Relaxed crystal structures

MgSnTeO6 (P312), relaxed in PBE:
{"group": "P312", "cell": {"a": 5.148, "c": 4.508}, "sites": [["Sn", "1a", 0, 0, 0], ["Mg", "1d", "1/3", "2/3", 0.5], ["Te", "1f", "2/3", "1/3", 0.5], ["O", "6l", 0.3502, 0.0141, 0.2615]]}

ZnGeTeO6 (P312), relaxed in PBE:
{"group": "P312", "cell": {"a": 5.051, "c": 4.604}, "sites": [["Zn", "1a", 0, 0, 0], ["Ge", "1d", "1/3", "2/3", 0.5], ["Te", "1f", "2/3", "1/3", 0.5], ["O", "6l", 0.356, -0.0047, 0.2696]]}

ZnSnTeO6 (P312), relaxed in PBE:
{"group": "P312", "cell": {"a": 5.272, "c": 4.581}, "sites": [["Zn", "1a", 0, 0, 0], ["Sn", "1d", "1/3", "2/3", 0.5], ["Te", "1f", "2/3", "1/3", 0.5], ["O", "6l", 0.3602, 0.0172, 0.2635]]}

GaAlTeO6 (P312), relaxed in PBE:
{"group": "P312", "cell": {"a": 4.964, "c": 4.38}, "sites": [["Ga", "1a", 0, 0, 0], ["Al", "1d", "1/3", "2/3", 0.5], ["Te", "1f", "2/3", "1/3", 0.5], ["O", "6l", 0.343, -0.0054, 0.2614]]}
